Relaxed surfaces of TlAlAs2 (I-42d)

Miller indices refer to the conventional cell with roughly a = 6.0 Å, c = 11.9 Å. A slab's termination, or an adsorbate's site, needn't be the most stable one. Unless it was free, the lattice is the bulk crystal's, which may come from another functional.

A (101) slab (12 Al, 24 As and 12 Tl atoms), relaxed in r2SCAN:
48
Lattice="5.9614 0 0 0 13.2618 0 0 0 30.3755" pbc="T T F"
As 5.134 12.092 7.564
Tl 1.913 3.07 7.97
As 4.384 7.201 8.441
Tl 5.677 9.582 8.406
As 1.085 0.173 8.558
Al 3.127 12.066 9.22
As 4.657 3.244 9.611
Al 5.636 5.492 9.626
As 1.95 9.97 9.878
Al 3.106 7.894 10.443
Al 5.942 1.265 10.519
As 1.623 5.978 10.961
As 4.399 12.76 11.198
Tl 3.109 3.827 11.806
Tl 0.105 10.691 11.819
As 1.315 1.937 12.51
As 4.378 8.606 12.452
Tl 0.093 6.609 13.147
Tl 2.974 13.245 13.375
As 4.542 4.523 14.009
As 1.512 11.116 14.084
Al 3.06 9.237 14.449
Al 0.072 2.643 14.526
As 1.804 7.222 15.122
As 4.785 0.646 15.254
Al 3.052 5.224 15.85
Al 0.079 11.893 15.927
As 4.493 10.013 16.292
As 1.561 3.345 16.366
Tl 5.955 7.884 17.001
Tl 3.073 1.259 17.228
As 4.296 5.93 17.865
As 1.398 12.523 17.923
Tl 0.128 4.041 18.569
Tl 3.086 10.439 18.556
As 1.419 8.369 19.178
As 4.604 1.89 19.414
Al 2.961 6.603 19.856
Al 0.126 13.236 19.933
As 4.931 11.16 20.498
Al 2.655 2.376 20.749
As 1.677 4.624 20.765
Al 0.147 9.064 21.156
As 4.065 7.695 21.817
As 1.403 0.667 21.934
Tl 2.696 11.547 21.969
Tl 4.894 4.798 22.405
As 2.153 9.037 22.811

A (101) slab (6 Al, 12 As and 6 Tl atoms), relaxed in r2SCAN with the first 10 atoms held:
24
Lattice="5.9614 0 0 -2.9807 6.6309 0 0 0 29.7099" pbc="T T F"
Tl 2.981 3.951 11.86
As 1.282 1.958 12.525
Tl 0 6.597 13.191
As -1.49 4.51 14.042
Al 0 2.611 14.522
As 4.679 0.618 15.188
Al 2.981 5.257 15.853
As 1.49 3.358 16.333
Tl 2.981 1.271 17.185
As -1.698 5.909 17.85
As 2.151 5.589 7.436
Tl 2.535 2.894 8.149
As 1.078 0.19 8.561
Al 0.147 5.38 9.096
As -1.15 3.306 9.794
Al -0.024 1.251 10.535
As 1.422 6.056 11.069
Tl 0.053 3.977 18.551
As 4.525 1.808 19.349
Al 3.018 6.518 19.919
Al 2.572 2.312 20.687
As 1.677 4.565 20.663
As 1.284 0.687 21.848
Tl -0.869 4.452 22.217

A (110) slab (6 Al, 12 As and 6 Tl atoms), relaxed in r2SCAN:
24
Lattice="7.27 0 0 -2.3816 6.8688 0 0 0 25.2327" pbc="T T F"
As -1.309 5.893 6.954
As 3.665 2.789 7.231
Tl 3.347 0.174 7.767
Al 5.842 3.654 7.868
As 0.192 2.627 9.338
Al 2.556 3.381 9.35
Tl -2.317 6.788 9.321
As 2.461 5.826 9.655
As 3.638 2.395 11.365
Tl -1.117 3.382 11.63
As -1.026 6.089 11.638
Al 1.336 6.806 11.623
Tl 2.518 3.382 13.603
As 2.609 6.089 13.595
Al -2.299 6.806 13.609
As 0.003 2.395 13.867
As -1.174 5.826 15.578
As 3.827 2.627 15.894
Al -1.079 3.381 15.883
Tl 1.318 6.788 15.912
Al 2.207 3.654 17.365
Tl 6.982 0.174 17.465
As 0.03 2.789 18.002
As 2.326 5.893 18.278

A (102) slab (10 Al, 20 As and 10 Tl atoms), relaxed in r2SCAN:
40
Lattice="5.9614 0 0 0 16.8075 0 0 0 23.0969" pbc="T T F"
As 4.456 2.355 6.963
As 4.595 6.312 7.109
As 4.206 14.693 7.106
As 4.339 10.261 7.264
Tl 5.631 0.066 7.698
Al 5.651 4.271 7.847
Tl 5.64 12.54 7.779
Al 5.649 8.337 7.908
Tl 3.148 2.108 9.35
Al 3.125 14.695 9.33
Tl 3.127 6.291 9.406
As 1.596 8.517 9.371
Al 3.11 10.461 9.385
As 1.834 12.581 9.391
As 1.429 4.194 9.522
As 1.641 16.666 9.524
As 4.556 14.851 11.362
As 4.777 2.074 11.548
As 4.338 10.478 11.548
Tl 0.093 12.591 11.476
Al 0.136 16.791 11.483
Al 0.136 4.164 11.614
Tl 0.093 8.365 11.621
As 4.556 6.105 11.735
As 1.641 4.289 13.573
As 1.429 16.761 13.574
Tl 3.148 2.04 13.747
As 1.834 8.374 13.705
Al 3.11 10.494 13.712
As 1.596 12.439 13.726
Tl 3.127 14.664 13.69
Al 3.125 6.26 13.767
Al 5.649 12.618 15.189
Al 5.651 16.684 15.25
Tl 5.64 8.415 15.318
Tl 5.631 4.082 15.399
As 4.339 10.694 15.833
As 4.206 6.262 15.99
As 4.595 14.643 15.988
As 4.456 1.793 16.134
